Relaxed structures from a DFT study of Al on Hf's site next to a vacancy of O in HfZrO4 (Pc)

They can include metastable forms and reference structures, such as a clean host or a free molecule. Learned potentials proposed many of the starting structures, and made any amorphous part.

A periodic cell (AlHf51O207Zr52, charge +1), relaxed in r2SCAN:
311
Lattice="-5.2655 -15.1533 0 0.046 5.0511 -15.2341 15.7811 0 5.078" pbc="T T T"
O -3.773 -10.286 -13.955
O 1.476 -0.184 -13.961
O -1.167 0.197 -13.959
O -1.176 -4.859 -13.946
O 0.795 -7.862 -13.468
O -1.887 -7.23 -13.416
O 0.725 -2.855 -13.398
O -1.902 -2.167 -13.418
O 0.734 2.168 -13.408
O 3.373 2.889 -13.407
Zr -2.744 -8.917 -12.679
Zr 2.564 -8.9 -12.712
Zr -0.141 -6.231 -12.656
Zr -2.76 -3.856 -12.673
Zr -0.127 -1.166 -12.674
Zr 5.162 -1.172 -12.688
Zr 2.519 1.191 -12.684
Zr 5.168 3.868 -12.682
Zr 2.518 -3.819 -12.648
O 3.903 -9.917 -11.464
O -4.005 -10.288 -11.405
O 1.272 -10.277 -11.424
O -1.369 -9.912 -11.412
O 1.247 -5.224 -11.392
O 6.526 -5.244 -11.416
O -1.388 -4.861 -11.394
O 3.887 -4.877 -11.417
O 1.261 -0.185 -11.403
O 6.529 -0.175 -11.417
O 3.9 0.194 -11.414
O 9.158 0.195 -11.419
O 11.8 4.862 -11.377
O -3.325 -7.909 -10.862
O 1.944 -7.893 -10.918
O 4.563 -7.259 -10.893
O -0.696 -7.249 -10.862
O 7.204 -2.853 -10.883
O 4.568 -2.197 -10.879
O 9.842 -2.187 -10.863
O 1.944 2.192 -10.856
O 7.211 2.202 -10.87
O 12.48 2.186 -10.86
O 4.582 2.867 -10.866
O 9.847 2.865 -10.861
O 7.216 -7.902 -10.827
O 1.942 -2.848 -10.843
O -0.698 -2.18 -10.849
Hf 0.211 -8.934 -10.158
Hf 5.476 -8.928 -10.152
Hf 2.828 -6.217 -10.152
Hf 5.471 -3.875 -10.161
Hf 8.103 -1.167 -10.163
Hf 5.473 1.179 -10.153
Hf 10.734 1.18 -10.153
Hf 8.111 3.882 -10.169
Hf -2.431 -11.274 -10.15
Hf 10.751 -8.926 -10.138
Hf -2.441 -6.224 -10.138
Hf 8.115 -6.207 -10.14
Hf 0.193 -3.867 -10.135
Hf 10.739 -3.869 -10.15
Hf 2.843 -1.156 -10.145
Hf 13.361 -1.165 -10.147
Hf 0.198 1.167 -10.136
Hf 13.373 3.859 -10.13
O -3.819 -10.297 -8.882
O 1.455 -10.288 -8.894
O 6.724 -10.29 -8.875
O -1.179 -9.911 -8.889
O 4.085 -9.91 -8.911
O 9.366 -9.915 -8.869
O 1.451 -5.234 -8.878
O 6.72 -5.232 -8.89
O 11.988 -5.239 -8.878
O -1.183 -4.867 -8.879
O 4.085 -4.859 -8.896
O 9.357 -4.859 -8.887
O 1.451 -0.184 -8.878
O 6.717 -0.184 -8.896
O 11.98 -0.187 -8.877
O 4.085 0.195 -8.888
O 9.346 0.195 -8.898
O 0.72 -7.927 -8.357
O 3.348 -7.221 -8.352
O 5.977 -2.878 -8.35
O 5.976 -7.934 -8.331
O 11.254 -7.927 -8.331
O -1.925 -7.223 -8.325
O 8.621 -7.213 -8.336
O 0.707 -2.876 -8.325
O 11.246 -2.879 -8.335
O 3.345 -2.161 -8.337
O 8.611 -2.161 -8.347
O 0.697 2.167 -8.325
O 5.976 2.173 -8.337
O 11.243 2.168 -8.33
O 3.339 2.885 -8.335
O 8.612 2.893 -8.338
O 13.878 2.887 -8.308
Zr -0.141 -11.284 -7.612
Zr 5.134 -11.278 -7.619
Zr -2.778 -8.926 -7.607
Zr 2.497 -8.916 -7.618
Zr 7.776 -8.917 -7.615
Zr -0.136 -6.236 -7.609
Zr 5.133 -6.221 -7.623
Zr 10.402 -6.227 -7.598
Zr 2.499 -3.859 -7.61
Zr 7.765 -3.857 -7.61
Zr -0.145 -1.175 -7.607
Zr 5.133 -1.181 -7.613
Zr 10.394 -1.176 -7.617
Zr 2.49 1.19 -7.602
Zr 7.763 1.187 -7.623
Zr 13.026 1.182 -7.602
Zr 15.674 3.868 -7.601
O 9.144 0.2 -6.353
O -4.058 -10.305 -6.326
O 1.235 -10.293 -6.324
O 6.512 -10.284 -6.339
O -1.403 -9.918 -6.33
O 3.871 -9.914 -6.346
O 9.143 -9.913 -6.324
O 1.241 -5.244 -6.33
O 6.504 -5.236 -6.336
O 11.765 -5.227 -6.318
O -1.392 -4.872 -6.33
O 3.872 -4.858 -6.338
O 9.135 -4.858 -6.333
O 1.226 -0.187 -6.322
O 6.505 -0.177 -6.345
O 11.773 -0.193 -6.307
O 3.863 0.189 -6.332
O 14.402 0.197 -6.317
O -3.368 -12.95 -5.785
O -0.718 -12.3 -5.791
O -3.345 -7.925 -5.776
O 1.924 -7.91 -5.795
O 7.196 -7.898 -5.798
O -0.701 -7.252 -5.778
O 4.553 -7.229 -5.802
O 9.826 -7.242 -5.78
O 1.931 -2.865 -5.781
O 7.185 -2.855 -5.798
O 12.461 -2.849 -5.769
O -0.692 -2.198 -5.78
O 4.562 -2.188 -5.788
O 9.822 -2.193 -5.812
O 7.199 2.194 -5.781
O 12.458 2.193 -5.787
O 9.837 2.88 -5.769
O 15.096 2.864 -5.76
Hf -2.452 -11.279 -5.073
Hf 2.814 -11.279 -5.078
Hf 8.097 -11.29 -5.083
Hf 0.193 -8.93 -5.066
Hf 5.464 -8.89 -5.119
Hf 10.717 -8.93 -5.068
Hf -2.445 -6.236 -5.077
Hf 2.814 -6.223 -5.082
Hf 8.089 -6.211 -5.079
Hf 0.193 -3.887 -5.073
Hf 5.455 -3.873 -5.075
Hf 10.717 -3.853 -5.055
Hf 2.823 -1.179 -5.071
Hf 8.096 -1.174 -5.086
Hf 0.182 1.158 -5.056
Hf 5.448 1.171 -5.08
Hf 10.713 1.177 -5.081
Hf 13.349 -1.159 -5.044
O 9.34 0.187 -3.852
O -3.836 -10.295 -3.805
O 1.456 -10.292 -3.783
O 6.699 -10.274 -3.84
O -1.195 -9.913 -3.806
O 4.069 -9.86 -3.829
O 9.328 -9.925 -3.8
O 1.436 -5.251 -3.806
O 6.704 -5.239 -3.809
O 11.964 -5.242 -3.8
O -1.196 -4.872 -3.81
O 4.068 -4.873 -3.812
O 9.337 -4.871 -3.809
O 1.454 -0.194 -3.798
O 6.695 -0.204 -3.823
O 4.073 0.191 -3.807
O 14.592 0.197 -3.786
O 11.967 -0.169 -3.742
O -4.568 -12.979 -3.261
O 0.695 -12.974 -3.273
O -1.939 -12.266 -3.255
O 3.385 -12.264 -3.25
O 5.968 -7.939 -3.276
O 11.222 -7.94 -3.255
O -1.926 -7.227 -3.256
O 3.32 -7.232 -3.265
O 8.592 -7.224 -3.261
O 0.712 -2.901 -3.252
O 5.961 -2.889 -3.257
O 3.334 -2.175 -3.26
O 8.61 -2.185 -3.298
O 11.207 2.184 -3.263
O 8.537 -12.273 -3.219
O 0.72 -7.951 -3.235
O 11.23 -2.873 -3.245
O 13.861 -2.169 -3.245
Zr 5.173 -11.204 -2.7
Zr 7.757 1.169 -2.575
Zr -2.777 -13.973 -2.529
Zr -0.158 -11.288 -2.538
Zr 10.35 -11.299 -2.526
Zr -2.79 -8.92 -2.533
Zr 2.481 -8.918 -2.501
Zr 7.759 -8.904 -2.525
Zr -0.149 -6.23 -2.541
Zr 5.115 -6.243 -2.547
Zr 10.378 -6.235 -2.535
Zr 2.495 -3.875 -2.532
Zr 7.757 -3.854 -2.535
Zr 13.006 -3.868 -2.531
Zr -0.124 -1.203 -2.513
Zr 5.12 -1.181 -2.533
Zr 10.372 -1.144 -2.485
Zr 12.935 1.191 -2.445
O 9.012 0.098 -1.377
O 6.452 -10.314 -1.279
O 11.755 -5.256 -1.251
O -1.397 -4.865 -1.254
O 3.868 -4.895 -1.253
O 9.118 -4.883 -1.257
O 6.451 -0.154 -1.256
O 1.168 -10.261 -1.222
O 3.868 -10.248 -1.242
O -1.43 -9.91 -1.243
O 9.089 -9.944 -1.244
O 1.237 -5.259 -1.25
O 6.484 -5.26 -1.25
O 1.234 -0.187 -1.241
O 3.849 0.189 -1.249
O 14.345 0.178 -1.224
O 11.698 -0.181 -1.111
O 4.495 -7.347 -0.771
O -3.347 -12.955 -0.703
O 2.034 -12.932 -0.738
O 9.701 -12.364 -0.725
O -0.694 -12.29 -0.711
O 1.928 -7.95 -0.675
O 7.166 -7.93 -0.703
O 9.794 -7.264 -0.716
O -0.719 -7.225 -0.709
O 1.92 -2.865 -0.708
O 12.456 -2.882 -0.699
O 7.181 -2.845 -0.724
O -0.711 -2.202 -0.683
O 4.541 -2.203 -0.715
O 9.805 -2.236 -0.726
O 6.864 -12.946 -0.619
Hf 0.194 -13.97 0.002
Hf -2.462 -11.273 0.011
Hf 8.024 -11.315 0.006
Hf 5.433 -8.954 0.016
Hf 0.123 -8.891 0.025
Hf 10.687 -8.937 0.007
Hf 2.806 -6.226 0.007
Hf 8.066 -6.231 0.002
Hf 0.184 -3.886 0.008
Hf 5.455 -3.874 -0.006
Hf 10.706 -3.892 -0.002
Hf 2.82 -1.179 0.005
Hf 13.364 -1.221 0.026
Hf 8.116 -1.15 -0.021
Hf 2.621 -11.21 0.101
Al 11.093 0.953 0.351
O 9.539 0.185 1.111
O -1.157 -14.963 1.267
O 6.661 -10.312 1.265
O 1.373 -10.238 1.322
O 4.016 -9.904 1.265
O 9.293 -9.929 1.262
O 11.954 -5.258 1.275
O 6.698 -5.23 1.271
O 4.069 -4.865 1.262
O 9.321 -4.86 1.267
O 6.77 -0.137 1.263
O 14.635 0.169 1.305
O 12.086 -0.196 1.359
O 3.393 -12.299 1.697
O 5.97 -13.033 1.847
O 8.578 -12.275 1.805
O 5.945 -7.938 1.796
O 11.201 -7.946 1.825
O 3.322 -7.203 1.821
O 8.578 -7.222 1.82
O 5.969 -2.865 1.803
O 11.234 -2.884 1.806
O 13.879 -2.197 1.835
O 8.605 -2.127 1.832
Zr 5.116 -11.318 2.539
Zr 10.368 -11.28 2.542
Zr 7.732 -8.923 2.54
Zr 10.366 -6.235 2.545
Zr 13.004 -3.884 2.545
Zr 7.751 -3.845 2.536
Zr 10.404 -1.183 2.535
Zr 7.805 -13.95 2.634
O 11.733 -10.291 3.831
O 9.111 -9.91 3.822
O 11.742 -5.24 3.829
O 14.397 0.165 3.863
O 9.781 -12.316 4.345
O 12.431 -7.904 4.37

A periodic cell (AlHf51O207Zr52, net moment 1 μB), relaxed in r2SCAN:
311
Lattice="-5.2655 -15.1533 0 0.046 5.0511 -15.2341 15.7811 0 5.078" pbc="T T T"
O -3.798 -10.294 -13.962
O -1.157 -4.865 -13.969
O 1.471 -0.194 -13.962
O -1.16 0.185 -13.963
O 0.725 -7.933 -13.43
O -1.905 -7.219 -13.414
O 0.734 -2.893 -13.418
O -1.903 -2.169 -13.416
O 0.726 2.164 -13.411
O 3.362 2.879 -13.411
Zr -2.753 -8.92 -12.688
Zr 2.518 -8.907 -12.744
Zr -0.112 -6.231 -12.695
Zr -2.749 -3.866 -12.684
Zr 2.523 -3.884 -12.698
Zr -0.117 -1.192 -12.687
Zr 5.15 -1.179 -12.681
Zr 2.509 1.181 -12.682
Zr 5.146 3.867 -12.687
O 3.917 -9.892 -11.52
O -4.013 -10.293 -11.41
O 1.274 -10.289 -11.429
O -1.373 -9.918 -11.414
O 1.259 -5.239 -11.416
O 6.533 -5.23 -11.405
O -1.373 -4.866 -11.414
O 3.893 -4.859 -11.405
O 1.252 -0.191 -11.406
O 6.527 -0.175 -11.412
O 3.888 0.189 -11.406
O 9.151 0.199 -11.405
O -3.322 -7.918 -10.859
O 1.954 -7.915 -10.887
O 7.213 -7.903 -10.879
O -0.685 -7.247 -10.869
O 1.945 -2.86 -10.867
O 7.211 -2.85 -10.857
O -0.693 -2.193 -10.868
O 4.58 -2.186 -10.857
O 9.845 -2.184 -10.866
O 1.94 2.189 -10.858
O 7.208 2.2 -10.867
O 12.484 2.187 -10.861
O 4.579 2.861 -10.858
O 9.852 2.881 -10.908
O 4.59 -7.234 -10.849
Hf -2.432 -11.279 -10.152
Hf 0.215 -8.935 -10.167
Hf 5.487 -8.93 -10.181
Hf -2.424 -6.233 -10.159
Hf 2.84 -6.23 -10.159
Hf 8.108 -6.221 -10.152
Hf 0.207 -3.873 -10.155
Hf 10.723 1.207 -10.161
Hf 8.129 3.886 -10.203
Hf 13.371 3.879 -10.163
Hf 10.736 -8.927 -10.148
Hf 5.468 -3.876 -10.15
Hf 10.738 -3.869 -10.149
Hf 2.832 -1.175 -10.149
Hf 8.106 -1.165 -10.148
Hf 13.37 -1.172 -10.147
Hf 0.19 1.163 -10.141
Hf 5.471 1.175 -10.146
O -3.815 -10.294 -8.887
O 1.457 -10.298 -8.906
O 6.718 -10.29 -8.905
O -1.178 -9.912 -8.893
O 4.083 -9.909 -8.938
O 9.351 -9.915 -8.883
O 1.454 -5.24 -8.891
O 6.721 -5.24 -8.886
O 11.987 -5.236 -8.887
O -1.179 -4.868 -8.891
O 4.088 -4.864 -8.883
O 9.353 -4.86 -8.884
O 1.45 -0.192 -8.879
O 6.724 -0.183 -8.884
O 11.984 -0.188 -8.884
O 4.085 0.19 -8.883
O 9.354 0.199 -8.87
O 8.611 2.886 -8.367
O 0.714 -7.935 -8.349
O 5.979 -7.942 -8.347
O 11.244 -7.936 -8.333
O -1.92 -7.219 -8.336
O 3.342 -7.219 -8.335
O 8.609 -7.221 -8.336
O 0.707 -2.88 -8.334
O 5.978 -2.883 -8.333
O 11.243 -2.88 -8.332
O 3.343 -2.169 -8.334
O 8.613 -2.163 -8.333
O 0.708 2.167 -8.331
O 5.979 2.162 -8.324
O 11.243 2.175 -8.346
O 3.343 2.884 -8.333
O 13.875 2.881 -8.341
Zr -0.131 -11.282 -7.62
Zr 5.125 -11.282 -7.63
Zr -2.769 -8.922 -7.618
Zr 2.495 -8.926 -7.629
Zr 7.763 -8.925 -7.61
Zr -0.134 -6.237 -7.616
Zr 5.132 -6.244 -7.614
Zr 10.396 -6.235 -7.612
Zr 2.496 -3.87 -7.614
Zr 7.763 -3.868 -7.614
Zr -0.162 -1.187 -7.604
Zr 5.129 -1.183 -7.611
Zr 10.397 -1.181 -7.605
Zr 2.487 1.185 -7.611
Zr 7.77 1.193 -7.601
Zr 13.026 1.182 -7.613
Zr 15.655 3.862 -7.604
O -4.025 -10.29 -6.332
O 1.243 -10.29 -6.343
O 6.499 -10.299 -6.337
O -1.39 -9.91 -6.337
O 3.876 -9.914 -6.35
O 9.129 -9.925 -6.325
O 1.236 -5.24 -6.335
O 6.504 -5.238 -6.336
O 11.774 -5.244 -6.335
O -1.405 -4.852 -6.331
O 3.869 -4.867 -6.332
O 9.135 -4.866 -6.333
O 1.201 -0.176 -6.326
O 6.497 -0.184 -6.334
O 11.765 -0.189 -6.317
O 3.857 0.184 -6.331
O 9.131 0.186 -6.284
O 14.4 0.187 -6.331
O -3.339 -12.961 -5.779
O -0.705 -12.291 -5.784
O -3.339 -7.899 -5.794
O 1.924 -7.912 -5.798
O 7.19 -7.915 -5.788
O -0.705 -7.234 -5.781
O 4.563 -7.247 -5.782
O 9.825 -7.249 -5.788
O 1.922 -2.857 -5.787
O 7.186 -2.854 -5.788
O 12.459 -2.859 -5.786
O -0.718 -2.2 -5.769
O 4.556 -2.192 -5.782
O 9.822 -2.194 -5.783
O 7.188 2.194 -5.775
O 12.445 2.185 -5.797
O 9.812 2.843 -5.814
O 15.082 2.853 -5.773
Hf -2.444 -11.272 -5.079
Hf 2.83 -11.274 -5.079
Hf 8.071 -11.292 -5.058
Hf 0.192 -8.926 -5.081
Hf 5.454 -8.941 -5.067
Hf 10.713 -8.936 -5.073
Hf -2.446 -6.218 -5.075
Hf 2.821 -6.235 -5.077
Hf 8.086 -6.233 -5.076
Hf 0.188 -3.88 -5.074
Hf 5.446 -3.884 -5.08
Hf 10.718 -3.879 -5.08
Hf 2.813 -1.177 -5.073
Hf 8.08 -1.194 -5.057
Hf 13.35 -1.163 -5.063
Hf 0.183 1.184 -5.061
Hf 5.445 1.17 -5.083
Hf 10.714 1.174 -5.061
O -3.824 -10.282 -3.808
O 1.432 -10.296 -3.818
O 6.704 -10.282 -3.803
O -1.198 -9.905 -3.813
O 4.073 -9.924 -3.8
O 9.334 -9.921 -3.804
O 11.968 -5.252 -3.813
O 1.435 -5.247 -3.808
O 6.698 -5.245 -3.815
O -1.199 -4.856 -3.804
O 4.065 -4.866 -3.808
O 9.335 -4.875 -3.812
O 1.445 -0.186 -3.802
O 6.693 -0.195 -3.814
O 11.968 -0.2 -3.773
O 4.068 0.189 -3.809
O 14.597 0.185 -3.795
O 9.33 0.227 -3.683
O -4.56 -12.98 -3.258
O -1.932 -12.265 -3.26
O 3.317 -12.258 -3.259
O 0.702 -7.946 -3.254
O 5.965 -7.934 -3.257
O 11.224 -7.939 -3.256
O -1.938 -7.208 -3.258
O 3.326 -7.231 -3.26
O 8.596 -7.221 -3.254
O 0.701 -2.885 -3.256
O 5.958 -2.89 -3.26
O 11.224 -2.9 -3.275
O 3.329 -2.17 -3.257
O 8.594 -2.189 -3.276
O 13.864 -2.183 -3.274
O 11.239 2.216 -3.325
O 0.694 -13.002 -3.244
O 8.572 -12.274 -3.225
Zr 13.009 -3.873 -2.556
Zr -2.775 -13.965 -2.533
Zr -0.151 -11.274 -2.539
Zr 5.11 -11.332 -2.483
Zr 10.37 -11.292 -2.53
Zr -2.78 -8.912 -2.533
Zr 2.493 -8.943 -2.528
Zr 7.746 -8.923 -2.531
Zr -0.147 -6.242 -2.533
Zr 5.111 -6.243 -2.538
Zr 10.384 -6.235 -2.532
Zr 2.482 -3.876 -2.533
Zr 7.744 -3.878 -2.544
Zr -0.129 -1.18 -2.523
Zr 5.112 -1.19 -2.54
Zr 10.396 -1.204 -2.499
Zr 7.721 1.197 -2.549
Zr 12.918 1.209 -2.456
O 1.237 -10.315 -1.26
O -1.399 -9.917 -1.26
O 6.487 -5.256 -1.257
O 1.227 -5.245 -1.252
O 11.755 -5.207 -1.252
O -1.406 -4.866 -1.254
O 3.857 -4.872 -1.251
O 9.126 -4.848 -1.254
O 6.509 -0.203 -1.256
O 3.866 0.184 -1.256
O 6.488 -10.289 -1.242
O 3.865 -9.974 -1.236
O 9.128 -9.907 -1.248
O 1.235 -0.186 -1.25
O 11.392 0.083 -1.241
O 14.285 0.147 -1.238
O 12.377 -2.756 -0.792
O -3.348 -12.96 -0.706
O 1.931 -13.014 -0.696
O 4.553 -12.477 -0.715
O -0.714 -12.296 -0.712
O 9.804 -12.302 -0.705
O 1.922 -7.925 -0.71
O 7.185 -7.908 -0.698
O 4.539 -7.262 -0.717
O -0.715 -7.25 -0.707
O 9.816 -7.227 -0.7
O 1.914 -2.862 -0.707
O 7.171 -2.888 -0.709
O -0.715 -2.192 -0.707
O 4.548 -2.195 -0.707
O 9.768 -2.145 -0.708
O 7.158 -12.937 -0.636
Hf 0.162 -13.987 -0.003
Hf -2.455 -11.275 0.006
Hf 2.851 -11.341 0.013
Hf 8.071 -11.266 0.016
Hf 0.19 -8.942 -0.002
Hf 5.447 -8.927 0.015
Hf 10.707 -8.921 0.001
Hf 2.807 -6.235 0.008
Hf 8.07 -6.217 0.003
Hf 0.175 -3.881 0.007
Hf 5.435 -3.89 0.001
Hf 10.694 -3.85 -0.007
Hf 2.808 -1.179 0.007
Hf 8.026 -1.187 -0.009
Al 5.593 -13.826 0.128
Hf 13.328 -1.188 0.059
O 9.381 0.262 0.973
O 11.971 -0.12 1.221
O -1.214 -14.967 1.269
O 1.44 -10.306 1.256
O 6.705 -10.277 1.282
O 4.079 -9.93 1.272
O 9.334 -9.894 1.28
O 6.693 -5.23 1.272
O 11.946 -5.207 1.259
O 4.056 -4.869 1.273
O 9.321 -4.825 1.273
O 6.676 -0.186 1.265
O 14.606 0.192 1.284
O 5.943 -12.979 1.795
O 8.595 -12.25 1.835
O 5.955 -7.926 1.825
O 11.221 -7.917 1.817
O 3.323 -7.229 1.817
O 8.582 -7.197 1.824
O 5.954 -2.877 1.814
O 11.238 -2.825 1.772
O 13.854 -2.163 1.825
O 8.579 -2.107 1.822
O 3.316 -12.246 1.851
Zr 10.375 -1.089 2.409
Zr 7.744 -13.957 2.529
Zr 10.375 -11.273 2.549
Zr 10.363 -6.221 2.543
Zr 7.739 -3.844 2.545
Zr 5.127 -11.294 2.553
Zr 7.744 -8.905 2.553
Zr 12.995 -3.869 2.557
O 11.749 -10.282 3.826
O 9.117 -9.907 3.83
O 11.735 -5.223 3.818
O 11.751 -0.192 3.782
O 14.382 0.194 3.826
O 9.805 -12.287 4.379
O 12.43 -7.904 4.371
